Relaxed surfaces of Pd5Se2 (C2/c)

Miller indices refer to the conventional cell with roughly a = 13.9 Å, b = 6.1 Å, c = 5.6 Å, beta = 93.3°. A slab's termination, or an adsorbate's site, needn't be the most stable one. Unless it was free, the lattice is the bulk crystal's, which may come from another functional.

A (310) slab (60 Pd and 24 Se atoms), relaxed in r2SCAN+rVV10 with the first 28 atoms held:
84
Lattice="10.9996 0 0 5.0421 11.3294 0 0 0 24.125" pbc="T T F"
Pd 5.388 3.514 10.771
Pd 10.888 3.514 10.771
Pd 3.667 5.751 10.822
Pd 9.167 5.751 10.822
Pd 1.091 0.647 10.91
Pd 6.591 0.647 10.91
Se 8.412 8.283 10.883
Se 13.912 8.283 10.883
Pd 2.638 3.026 11.139
Pd 8.138 3.026 11.139
Se 4.422 1.573 12.001
Se 9.921 1.573 12.001
Se 5.663 6.637 12.124
Se 11.162 6.637 12.124
Pd 6.243 9.077 12.074
Pd 11.743 9.077 12.074
Pd 8.883 10.463 12.051
Pd 14.383 10.463 12.051
Pd 7.446 5.184 12.986
Pd 12.946 5.184 12.986
Pd 3.493 7.563 13.215
Pd 8.993 7.563 13.215
Se 6.714 11.257 13.242
Se 12.214 11.257 13.242
Pd 6.417 2.459 13.303
Pd 11.917 2.459 13.303
Pd 4.696 4.696 13.354
Pd 10.196 4.696 13.354
Se 9.999 7.028 6.87
Se 13.145 10.183 6.918
Se 4.838 6.535 7.006
Se 7.091 10.819 7.056
Se 9.223 1.865 7.349
Se 4.838 1.988 7.415
Pd 9.088 9.301 7.369
Pd 6.249 8.613 7.493
Pd 15.542 10.989 7.494
Pd 11.74 8.357 7.794
Pd 14.494 8.375 7.805
Pd 11.089 11.185 7.849
Pd 5.006 4.325 8.236
Pd 2.733 5.823 8.223
Pd 1.571 1.464 8.379
Pd 7.041 2.234 8.532
Pd 9.213 3.919 8.583
Pd 8.28 6.973 8.555
Pd 11.055 5.85 8.733
Se 12.585 3.899 9.073
Pd 5.614 6.83 9.404
Pd 4.128 1.135 9.537
Se 7.18 4.819 9.525
Pd 13.063 10.132 9.466
Pd 7.478 10.174 9.458
Pd 9.645 1.089 9.613
Pd 4.854 9.481 9.88
Pd 10.241 9.552 9.859
Pd 4.857 10.114 14.29
Pd 10.36 10.108 14.278
Pd 11.623 7.228 14.474
Se 8.411 3.473 14.631
Pd 7.681 9.443 14.567
Pd 4.438 1.403 14.73
Se 2.831 3.385 14.692
Pd 6.246 7.053 14.722
Pd 13.141 9.513 14.691
Pd 10.128 1.975 15.417
Pd 2.935 5.82 15.443
Pd 1.797 1.203 15.596
Pd 6.36 4.329 15.582
Pd 11.65 4.265 15.554
Pd 8.836 5.893 15.552
Pd 7.343 1.548 15.823
Pd 4.095 8.148 16.028
Pd 9.783 8.366 16.268
Pd 8.728 10.825 16.632
Pd 14.328 11.022 16.639
Se 4.95 5.913 16.686
Se 11.022 6.285 16.657
Se 7.451 8.077 16.691
Pd 6.058 10.113 16.739
Pd 11.458 10.461 16.745
Se 5.245 1.294 17.037
Se 13.237 8.987 17.271
Se 11.153 0.995 17.402

A (111) slab (60 Pd and 24 Se atoms), relaxed in r2SCAN+rVV10 with the first 36 atoms held:
84
Lattice="8.1624 0 0 3.8398 14.4397 0 0 0 25.8349" pbc="T T F"
Pd 1.39 4.007 10.646
Pd 3.31 11.227 10.646
Pd 7.11 2.423 10.979
Pd 7.096 5.347 11.018
Pd 9.03 9.642 10.979
Pd 9.016 12.567 11.018
Pd 4.654 3.762 11.35
Pd 6.574 10.982 11.35
Pd 9.44 6.886 11.506
Pd 11.36 14.106 11.506
Pd 4.532 6.638 12.219
Pd 6.451 13.858 12.219
Pd 1.253 1.891 12.509
Pd 3.173 9.111 12.509
Se 3.695 1.654 12.624
Se 2.679 4.992 12.603
Se 5.615 8.874 12.624
Se 4.599 12.212 12.603
Se 7.071 1.443 13.232
Se 6.054 4.781 13.211
Se 8.991 8.663 13.232
Se 7.974 12.001 13.211
Pd 8.497 4.544 13.326
Pd 10.417 11.764 13.326
Pd 7.138 7.017 13.616
Pd 9.058 14.236 13.616
Pd 2.229 6.769 14.329
Pd 4.149 13.989 14.329
Pd 5.096 2.673 14.485
Pd 7.016 9.893 14.485
Pd 2.654 1.088 14.817
Pd 4.574 8.308 14.817
Pd 2.639 4.013 14.856
Pd 4.559 11.232 14.856
Pd 8.359 2.428 15.189
Pd 10.279 9.648 15.189
Se 6.892 12.959 7.167
Se 6.012 5.692 7.399
Pd 1.057 0.065 7.757
Pd 3.871 0.725 7.908
Pd 6.222 7.995 8.02
Pd 4.947 11.765 8.237
Pd 9.191 12.732 8.314
Pd 6.53 0.931 8.534
Pd 8.14 5.273 8.501
Pd 7.435 10.526 8.557
Se 8.36 2.625 8.713
Se 9.863 10.197 8.675
Pd 5.996 3.643 8.757
Pd 8.775 7.943 8.757
Se 11.405 13.274 9.099
Se 3.771 2.785 9.179
Se 2.199 6.12 9.214
Pd 4.789 6.024 9.519
Se 5.243 9.721 9.457
Pd 6.773 13.18 9.653
Pd 3.286 8.285 9.856
Pd 1.866 1.253 10.014
Pd 4.727 0.836 10.577
Pd 6.76 7.992 10.683
Pd 4.91 5.663 15.152
Pd 6.943 12.819 15.258
Pd 9.803 12.402 15.821
Pd 8.384 5.37 15.979
Pd 4.896 0.475 16.182
Pd 6.881 7.631 16.316
Se 6.427 3.934 16.378
Se 9.471 7.535 16.621
Se 0.265 0.381 16.736
Se 7.898 10.87 16.656
Pd 2.895 5.712 17.077
Pd 5.674 10.012 17.078
Se 3.31 11.03 17.121
Se 1.806 3.458 17.16
Pd 4.234 3.129 17.277
Pd 3.53 8.382 17.334
Pd 5.14 12.724 17.301
Pd 2.478 0.923 17.521
Pd 6.722 1.89 17.598
Pd 5.447 5.66 17.815
Pd 7.798 12.93 17.927
Pd 10.612 13.59 18.078
Se 5.657 7.963 18.436
Se 4.777 0.696 18.668

A (11-2) slab (50 Pd and 20 Se atoms), relaxed in r2SCAN+rVV10 with the first 26 atoms held:
70
Lattice="7.4708 0 0 -2.2646 12.1922 0 0 0 26.5879" pbc="T T F"
Pd 0.036 2.141 11.203
Pd 3.134 5.825 11.165
Se 2.319 3.47 11.259
Pd -1.981 11.422 11.417
Pd 2.79 1.051 11.722
Se 2.126 11.32 11.997
Se 4.091 7.883 12.107
Pd 5.692 5.96 12.382
Pd 0.727 7.782 12.687
Se 6.162 3.541 12.846
Pd 5.348 1.186 12.939
Pd 0.975 4.87 12.901
Pd 0.059 10.508 13.163
Pd 3.723 3.768 13.425
Pd 0.699 0.898 13.649
Pd 2.807 9.406 13.687
Se 5.091 10.735 13.742
Pd 3.055 6.494 13.901
Pd 5.561 8.315 14.206
Se -0.308 6.393 14.481
Se 1.656 2.955 14.591
Pd 3.257 1.033 14.866
Pd 5.763 2.854 15.171
Se 1.463 10.805 15.329
Pd 0.649 8.45 15.423
Pd 3.747 12.134 15.384
Se 4.395 9.015 7.392
Se 4.777 0.947 7.721
Se -0.491 5.117 7.731
Se 3.288 5.249 8.034
Se 0.668 9.228 8.063
Pd 2.74 10.609 8.195
Pd 1.36 6.86 8.277
Pd -1.177 7.641 8.442
Pd 3.499 2.845 8.499
Pd 6.415 2.693 8.627
Pd -1.624 10.344 8.83
Pd 2.846 0.197 9.08
Se 0.481 0.643 9.237
Pd 1.228 4.222 9.221
Pd 3.726 7.542 9.189
Pd 5.331 5.265 9.482
Pd 5.47 0.426 10.115
Pd 0.783 10.01 10.376
Pd 0.166 6.297 10.58
Pd 3.524 9.755 10.623
Pd 4.745 3.053 10.893
Pd -1.334 8.596 11.116
Pd 5.116 5.679 15.471
Pd -0.963 11.223 15.695
Pd 0.258 4.521 15.965
Pd 3.616 7.979 16.008
Pd 2.999 4.266 16.212
Pd 0.577 1.657 16.472
Pd -1.549 9.011 17.106
Se 5.566 1.441 17.351
Pd 0.056 6.734 17.399
Pd 2.555 10.054 17.367
Pd 3.201 1.886 17.508
Pd 5.406 3.932 17.757
Pd 4.838 11.582 17.961
Pd 4.959 6.635 18.146
Pd 0.283 11.431 18.089
Pd 2.422 7.416 18.311
Pd 1.043 3.667 18.393
Se 3.114 5.048 18.524
Se 0.495 9.027 18.554
Se 1.27 1.137 18.867
Se 4.273 9.159 18.857
Se -0.613 5.261 19.196

A (100) slab (40 Pd and 16 Se atoms), relaxed in r2SCAN+rVV10 with the first 20 atoms held:
56
Lattice="8.1624 0 0 0.7508 8.1278 0 0 0 27.9195" pbc="T T F"
Se 2.193 0.541 12.387
Se 1.863 3.961 12.387
Se 6.65 4.605 12.387
Se 6.32 8.025 12.387
Pd 6.611 2.155 12.572
Pd 4.306 3.775 12.572
Pd 2.905 6.219 12.572
Pd 8.763 7.839 12.572
Pd 4.168 1.321 13.96
Pd 0.905 2.067 13.96
Pd 8.625 5.385 13.96
Pd 5.362 6.13 13.96
Pd 6.625 1.232 15.347
Pd 5.224 3.676 15.347
Pd 2.919 5.296 15.347
Pd 1.518 7.74 15.347
Se 2.88 2.846 15.533
Se 7.667 3.49 15.533
Se 7.337 6.91 15.533
Se 3.961 7.554 15.533
Se 0.545 5.872 6.957
Pd 0.852 8.011 8.004
Pd 2.671 6.102 8.076
Se 4.472 1.955 8.563
Se 4.847 5.258 8.616
Pd 2.113 1.694 8.735
Se 7.76 2.107 8.666
Pd 0.794 4.157 8.664
Pd 7.085 6.19 8.783
Pd 4.741 7.756 8.875
Pd 6.026 3.457 10.091
Pd 3.077 4.246 10.132
Pd 6.587 0.404 10.159
Pd 2.289 7.607 10.279
Pd 4.03 1.53 10.991
Pd 0.639 2.29 10.964
Pd 8.58 5.545 11.022
Pd 5.261 6.144 10.999
Pd 1.043 1.858 16.929
Pd 0.564 5.372 16.92
Pd 5.406 5.971 16.897
Pd 4.435 1.098 16.956
Pd 3.535 3.908 17.641
Pd 6.648 2.984 17.76
Pd 2.747 7.27 17.788
Pd 7.96 8.058 17.828
Pd 1.084 3.759 19.045
Pd 6.901 5.325 19.136
Pd 2.96 1.694 19.184
Se 5.476 1.28 19.253
Se 0.977 6.257 19.303
Pd 5.031 7.358 19.256
Se 0.602 1.432 19.357
Pd 3.153 5.413 19.844
Pd 4.973 3.504 19.916
Se 5.279 5.644 20.962

A (31-1) slab (40 Pd and 16 Se atoms), relaxed in r2SCAN+rVV10 with the first 24 atoms held:
56
Lattice="8.1624 0 0 1.1691 8.9252 0 0 0 26.3134" pbc="T T F"
Pd 3.815 5.9 10.822
Pd 7.328 3.65 10.984
Se 4.885 3.672 11.246
Pd 3.485 1.551 11.319
Se 3.365 8.29 11.47
Se 1.51 3.256 11.738
Pd 0.221 1.07 11.889
Se 8.152 7.875 11.962
Pd 5.709 7.897 12.224
Pd 1.06 5.647 12.386
Pd 5.927 2.073 12.852
Pd 5.969 5.16 12.963
Pd 3.363 3.765 13.35
Pd 3.404 6.852 13.462
Pd 8.271 3.278 13.927
Pd 3.622 1.028 14.09
Se 1.179 1.05 14.352
Pd 9.11 7.855 14.424
Se 7.822 5.669 14.575
Se 5.966 0.635 14.843
Pd 5.847 7.374 14.994
Se 4.446 5.254 15.067
Pd 2.003 5.275 15.329
Pd 5.517 3.025 15.492
Se 1.407 5.84 7.532
Pd 1.857 3.365 7.644
Pd 2.808 7.791 7.78
Se 2.633 1.085 7.923
Se 6.44 1.574 8.009
Se 6.002 6.363 8.065
Pd 8.026 7.915 8.051
Pd 3.887 5.233 8.199
Pd 6.743 4.018 8.417
Pd 4.33 2.588 8.854
Pd 0.431 1.424 9.08
Pd 5.002 8.235 9.41
Pd 1.379 4.827 9.763
Pd 1.527 7.636 10.091
Pd 6.055 0.684 10.278
Pd 7.06 6.3 10.278
Pd 2.271 2.625 16.036
Pd 3.276 8.241 16.036
Pd 7.805 1.289 16.222
Pd 7.952 4.098 16.551
Pd 4.329 0.69 16.903
Pd 8.9 7.501 17.233
Pd 5.002 6.337 17.459
Pd 2.589 4.907 17.897
Pd 5.445 3.693 18.115
Se 3.329 2.562 18.249
Pd 1.305 1.01 18.262
Se 2.892 7.351 18.305
Se 6.699 7.841 18.39
Pd 6.524 1.135 18.534
Pd 7.474 5.56 18.669
Se 7.924 3.085 18.781

A (021) slab (40 Pd and 16 Se atoms), relaxed in r2SCAN+rVV10 with the first 22 atoms held:
56
Lattice="9.0014 0 0 0.8195 9.5091 0 0 0 24.9907" pbc="T T F"
Pd 8.392 1.027 10.998
Pd 1.57 3.099 10.991
Pd 6.146 5.767 11.027
Pd 7.036 8.459 11.017
Pd 3.745 0.587 11.331
Pd 4.636 3.28 11.32
Pd 2.39 8.02 11.35
Pd 9.212 5.948 11.357
Se 6.057 1.374 11.941
Pd 2.891 5.347 12.106
Se 9.107 8.314 12.426
Se 7.595 4.443 12.565
Pd 4.81 7.411 12.885
Se 0.825 1.875 13.049
Pd 5.311 4.738 13.641
Pd 7.49 6.81 13.634
Pd 3.136 2.661 13.66
Pd 3.065 9.478 13.67
Pd 5.312 0.15 14
Pd 7.491 2.222 13.993
Pd 0.664 4.298 13.973
Pd 1.555 6.991 13.963
Se 5.977 0.506 7.257
Se 7.741 4.004 7.655
Pd 2.78 8.411 8.288
Pd 3.703 1.139 8.439
Pd 8.974 2.001 8.449
Pd 5.731 8.252 8.492
Pd 1.039 4.536 8.561
Pd 8.564 8.96 8.643
Pd 5.569 4.254 8.762
Pd 7.633 6.228 8.75
Se 3.265 3.511 9.053
Se 0.948 6.967 9.076
Pd 6.142 1.641 9.445
Pd 3.291 5.896 9.487
Se 1.635 0.767 9.781
Pd 7.888 3.707 10.285
Se 4.689 7.593 10.507
Se 3.012 5.165 14.484
Pd 8.815 9.051 14.706
Se 5.246 2.482 15.209
Pd 0.739 1.608 15.545
Pd 4.41 6.862 15.503
Se 6.753 5.791 15.915
Se 4.436 9.247 15.937
Pd 9.069 6.53 16.24
Pd 2.131 8.504 16.229
Pd 8.138 3.798 16.347
Pd 6.662 8.221 16.429
Pd 6.908 1.248 16.542
Pd 1.97 4.506 16.499
Pd 3.178 2.109 16.552
Pd 4.92 4.347 16.703
Se 8.961 8.753 17.335
Se 0.905 2.742 17.734

A (331) slab (70 Pd and 28 Se atoms), relaxed in r2SCAN+rVV10:
98
Lattice="7.4708 0 0 -1.4237 17.5095 0 0 0 26.2665" pbc="T T F"
Se 4.849 2.633 7.243
Se 1.159 5.199 7.7
Pd 6.238 4.561 7.776
Se 1.629 0.629 7.874
Se 4.617 11.138 7.889
Pd -1.075 15.973 7.995
Pd 0.976 14.131 8.15
Pd 3.696 14.991 8.064
Pd 5.058 0.373 8.218
Pd 3.295 4.157 8.306
Pd 0.842 11.486 8.313
Pd 5.938 13.145 8.407
Se 1.233 9.041 8.621
Se 4.914 7.671 8.732
Pd 2.569 6.81 8.989
Pd -0.14 6.9 9.015
Pd 6.3 9.861 9.111
Pd 3.167 12.552 9.224
Pd 1.399 16.606 9.306
Pd 2.677 1.921 9.729
Pd 5.407 2.707 9.665
Pd 0.642 3.892 9.717
Se 4.746 16.323 9.715
Pd 3.534 9.54 9.771
Pd 0.137 0.889 9.853
Pd 5.022 5.559 10.004
Se 1.774 14.426 10.412
Pd -0.658 15.158 10.718
Pd 0.172 12.338 10.789
Se 5.271 13.061 10.814
Pd 4.727 0.399 11.095
Pd 2.868 4.489 11.141
Pd 0.846 9.051 11.093
Pd 5.672 7.968 11.185
Se 2.283 11.143 11.311
Se 6.388 4.026 11.471
Pd 2.943 7.181 11.616
Pd 0.409 6.096 11.652
Pd 5.495 10.764 11.651
Pd 3.98 14.97 11.813
Pd 2.013 0.074 11.991
Se 3.313 2.291 12.12
Se 7.049 0.677 12.314
Pd 0.948 2.9 12.479
Pd 5.093 5.692 12.846
Pd 3.235 9.611 12.926
Pd 1.165 14.398 12.875
Se -0.703 9.059 13.074
Pd 3.267 12.501 13.108
Pd 6.059 13.12 13.158
Se 2.558 16.562 13.192
Pd 6.091 16.01 13.341
Pd 5.656 2.42 13.42
Pd 0.69 11.223 13.392
Pd 2.331 5.212 13.787
Se 3.7 7.435 13.952
Se -0.034 5.821 14.147
Pd 1.265 8.038 14.276
Pd 5.345 10.651 14.454
Pd 2.869 2.015 14.614
Pd 3.83 14.857 14.615
Pd 0.335 0.931 14.65
Se 4.361 4.086 14.795
Se -0.429 14.478 14.955
Pd 5.077 0.143 15.081
Pd 0.41 3.623 15.125
Pd 6.022 7.712 15.171
Pd 1.009 16.57 15.174
Pd 2.513 10.463 15.548
Se 4.055 12.56 15.453
Pd 1.683 13.283 15.477
Se 0.081 11.195 15.854
Pd 5.727 2.553 16.263
Pd 3.141 7.223 16.413
Pd 2.636 4.22 16.55
Pd 0.602 6.19 16.537
Pd 5.791 16.081 16.495
Pd 5.342 5.404 16.601
Se 4.579 9.298 16.552
Pd 0.456 9.015 16.96
Pd 6.159 13.069 17.042
Pd 3.026 15.76 17.156
Pd 3.418 1.211 17.251
Pd 0.71 1.301 17.278
Se 5.836 0.44 17.534
Se 0.622 16.58 17.646
Pd 3.387 12.476 17.86
Pd -0.016 3.955 17.961
Pd 5.691 7.739 18.049
Pd 1.012 14.135 17.953
Pd 0.879 11.49 18.117
Pd 5.629 10.63 18.202
Pd 2.93 9.648 18.272
Se 1.65 7.483 18.392
Se 4.709 14.483 18.377
Pd 4.511 3.551 18.49
Se 2.119 2.913 18.567
Se 5.9 5.479 19.023

A (20-1) slab (30 Pd and 12 Se atoms), relaxed in r2SCAN+rVV10 with the first 14 atoms held:
42
Lattice="6.0313 0 0 -3.0156 8.4813 0 0 0 26.6744" pbc="T T F"
Se -1.03 3.269 11.562
Pd 0.948 4.763 11.945
Pd 5.077 0.817 12.232
Pd 2.71 2.545 12.229
Pd -0.306 7.571 12.234
Pd 3.963 5.353 12.518
Se 1.985 6.847 12.901
Se 1.03 1.634 13.774
Pd -0.948 3.128 14.156
Pd 3.321 0.91 14.44
Pd 0.306 5.936 14.445
Pd -2.061 7.664 14.443
Pd 2.068 3.719 14.73
Se 4.046 5.213 15.112
Se -0.609 6.569 7.379
Se -0.568 1.689 7.518
Pd 1.198 8.084 7.923
Pd 3.136 2.26 7.996
Pd 3.083 6.094 8.025
Se 1.7 4.164 8.108
Pd 1.246 0.161 8.192
Pd -0.76 4.136 8.208
Pd 0.786 2.41 9.887
Pd -0.773 6.344 9.882
Pd 3.173 4.217 10.1
Pd 3.284 0.816 10.196
Pd 2.016 7.008 10.389
Se -1.986 8.444 10.665
Se 5.002 0.037 16.01
Pd 0.999 1.473 16.285
Pd -0.268 7.665 16.479
Pd -0.157 4.264 16.574
Pd 3.788 2.137 16.792
Pd 2.23 6.071 16.787
Pd 3.775 4.345 18.466
Pd 1.77 8.32 18.482
Pd -0.067 2.387 18.649
Se 1.316 4.317 18.566
Pd -0.12 6.221 18.679
Pd 1.818 0.397 18.752
Se 3.583 6.792 19.157
Se 3.625 1.912 19.296

A (111) slab (30 Pd and 12 Se atoms), relaxed in r2SCAN+rVV10 with the first 17 atoms held:
42
Lattice="7.4708 0 0 -2.0976 7.8882 0 0 0 25.4633" pbc="T T F"
Pd 3.241 0.314 10.646
Pd 0.48 5.484 11.018
Pd 3.302 6.249 10.979
Pd 2.639 3.531 11.35
Pd -1.61 7.354 11.506
Pd -0.109 2.673 12.219
Pd 5.322 0.725 12.509
Se 1.958 1.306 12.603
Se 4.922 3.146 12.624
Se 1.295 4.622 13.211
Se 4.259 6.463 13.232
Pd 0.895 7.044 13.326
Pd -1.145 5.095 13.616
Pd 0.356 0.415 14.329
Pd 3.578 4.238 14.485
Pd 5.737 2.285 14.817
Pd 2.915 1.52 14.856
Se 0.646 3.529 7.197
Pd -0.304 1.255 7.577
Pd 5.65 3.768 7.835
Pd 2.304 1.842 8.297
Pd 0.152 5.731 8.348
Pd 4.814 6.303 8.488
Pd 2.719 4.51 8.608
Se 2.466 6.975 8.659
Se -0.924 7.779 9.112
Se 4.26 2.611 9.413
Pd 0.308 3.178 9.619
Pd 6.07 1.01 9.971
Pd 5.463 4.503 10.594
Pd 0.796 3.349 15.149
Pd 2.963 7.278 15.311
Pd 0.057 6.779 15.868
Pd 5.753 4.633 16.188
Se 5.195 7.195 16.568
Pd 3.192 4.96 17.011
Pd -0.132 1.728 17.136
Se 2.287 2.64 17.078
Pd 4.556 1.459 17.164
Se 1.75 6.856 17.538
Pd 0.583 4.505 17.665
Se 5.832 3.366 18.202

A (511) slab (50 Pd and 20 Se atoms), relaxed in r2SCAN+rVV10 with the first 20 atoms held:
70
Lattice="8.1624 0 0 2.6707 12.5186 0 0 0 24.9595" pbc="T T F"
Se 7.334 0.413 10.533
Pd 8.087 4.798 10.705
Pd 1.817 8.49 11.178
Pd 3.589 1.665 11.568
Pd 5.481 5.357 12.041
Se 6.235 9.742 12.213
Pd 1.147 0.21 12.277
Se 7.004 3.281 12.396
Pd 1.284 3.024 12.45
Pd 2.227 5.99 12.452
Pd 7.635 7.573 12.508
Pd 8.579 10.54 12.509
Se 2.859 10.282 12.564
Pd 6.045 0.835 12.683
Se 3.628 3.821 12.746
Pd 4.382 8.206 12.919
Pd 6.274 11.898 13.392
Pd 8.045 5.073 13.782
Pd 9.938 8.765 14.255
Se 8.02 0.632 14.427
Se 4.383 9.785 6.989
Se 5.673 2.973 7.629
Se 8.485 9.268 7.808
Se 2.209 3.496 7.982
Pd 3.055 5.861 8.031
Pd 3.704 11.825 8.116
Pd 6.794 0.843 8.227
Pd 7.932 3.767 8.2
Pd 5.464 8.01 8.273
Pd 2.73 8.575 8.278
Pd 6.275 10.764 8.276
Pd 8.148 6.815 8.369
Pd 3.828 1.668 8.653
Pd 5.58 5.092 8.86
Pd 9.74 10.767 9.399
Pd 1.068 1.924 9.726
Se 1.757 6.307 10.034
Se 5.199 12.39 9.985
Pd 7.498 9.229 10.116
Pd 5.943 2.666 10.277
Pd 3.148 4.126 10.259
Se 6.495 6.866 10.296
Pd 7.608 12.14 10.292
Pd 4.063 7.083 10.434
Pd 4.297 9.933 10.423
Pd 5.565 3.63 14.536
Pd 5.8 6.48 14.525
Pd 2.255 1.423 14.668
Se 3.368 6.697 14.664
Pd 6.715 9.437 14.7
Pd 3.919 10.898 14.683
Pd 2.364 4.334 14.844
Se 8.106 7.256 14.926
Se 4.664 1.173 14.974
Pd 8.794 11.639 15.233
Pd 8.285 2.796 15.561
Pd 4.283 8.471 16.099
Pd 6.035 11.895 16.307
Pd 1.714 6.748 16.59
Pd 0.398 0.201 16.733
Pd 3.587 2.799 16.684
Pd 7.133 4.988 16.681
Pd 4.399 5.553 16.687
Pd 6.159 1.738 16.844
Pd 10.093 9.796 16.759
Pd 6.808 7.702 16.928
Se 7.653 10.067 16.978
Se 1.378 4.295 17.151
Se 4.189 10.59 17.331
Se 5.48 3.778 17.971

A (101) slab (50 Pd and 20 Se atoms), relaxed in r2SCAN+rVV10 with the first 28 atoms held:
70
Lattice="6.0313 0 0 0 15.0728 0 0 0 25.7685" pbc="T T F"
Pd 2.71 4.914 10.608
Pd 0.306 12.45 10.608
Pd 0.948 0.136 10.762
Pd 2.068 7.672 10.762
Pd 5.084 6.887 11.01
Pd 3.963 14.423 11.01
Pd 3.321 2.109 11.163
Pd 5.726 9.645 11.163
Se 1.03 2.352 12.117
Pd 5.077 4.096 12.13
Se 1.03 5.841 12.143
Se 1.985 9.888 12.117
Pd 3.97 11.633 12.13
Se 1.985 13.378 12.143
Pd 3.321 6.084 13.097
Pd 5.726 13.621 13.097
Pd 5.084 1.306 13.25
Pd 3.963 8.842 13.25
Pd 2.068 0.521 13.498
Pd 0.948 8.057 13.498
Pd 2.71 3.279 13.652
Pd 0.306 10.815 13.652
Se 5.001 3.522 14.605
Pd 0.955 5.267 14.618
Se 5.001 7.012 14.632
Se 4.046 11.059 14.605
Pd 2.061 12.803 14.618
Se 4.046 14.548 14.632
Se 1.962 7.506 7.045
Se 1.054 15.042 7.045
Se 1.19 3.593 7.15
Se 1.826 11.129 7.15
Pd 5.473 1.846 7.437
Pd 3.574 9.383 7.437
Pd 3.38 3.644 8.171
Pd 5.667 11.181 8.171
Pd 0.978 5.719 8.446
Pd 3.803 6.561 8.392
Pd 2.038 13.255 8.446
Pd 5.244 14.097 8.392
Pd 2.769 0.84 8.594
Pd 0.246 8.377 8.594
Pd 1.02 2.922 9.603
Se 5.044 4.68 9.589
Pd 1.996 10.459 9.603
Se 4.003 12.216 9.589
Se 4.963 1.164 9.692
Se 4.084 8.7 9.692
Pd 0.931 2.316 15.488
Pd 2.084 9.852 15.488
Pd 3.706 1.668 15.648
Pd 5.341 9.205 15.648
Pd 2.773 7.188 15.651
Pd 0.242 14.725 15.651
Pd 3.121 4.297 16.211
Pd 5.926 11.834 16.211
Pd 0.296 7.003 16.875
Pd 2.719 14.539 16.875
Pd 5.87 4.316 17.099
Pd 3.177 11.852 17.099
Pd 5.355 1.578 17.703
Pd 3.692 9.115 17.703
Pd 2.299 2.058 17.875
Pd 3.896 6.222 17.926
Pd 0.717 9.595 17.875
Pd 5.151 13.759 17.926
Se 1.921 4.382 18.321
Se 1.095 11.919 18.321
Se 1.024 0.108 18.504
Se 1.991 7.644 18.504

A (110) slab (20 Pd and 8 Se atoms), relaxed in r2SCAN+rVV10 with the first 12 atoms held:
28
Lattice="5.4998 0 0 -0.4577 7.4567 0 0 0 24.7" pbc="T T F"
Pd 3.951 4.801 10.269
Pd 0.346 0.074 10.433
Se 0.62 3.461 10.771
Pd 4.125 2.053 11.477
Se 2.129 0.584 12.044
Pd 1.201 5.568 12.003
Se 3.37 4.295 12.656
Pd 3.841 6.767 12.697
Pd 1.375 2.825 13.223
Se 4.879 1.417 13.929
Pd 5.154 4.804 14.267
Pd 1.549 0.077 14.431
Se 3.21 2.001 7.16
Pd 3.456 4.415 7.594
Pd 1.395 0.457 7.781
Se 4.545 6.447 8.314
Pd 5.089 2.33 8.736
Pd 1.101 5.183 8.987
Pd 2.352 2.572 9.394
Pd 2.713 7.289 9.816
Pd 2.329 5.046 14.884
Pd 3.148 2.307 15.306
Pd 3.941 7.152 15.713
Pd 0.411 2.548 15.964
Se 0.497 5.888 16.386
Pd 4.105 4.421 16.919
Pd 2.044 0.464 17.106
Se 2.29 2.878 17.54
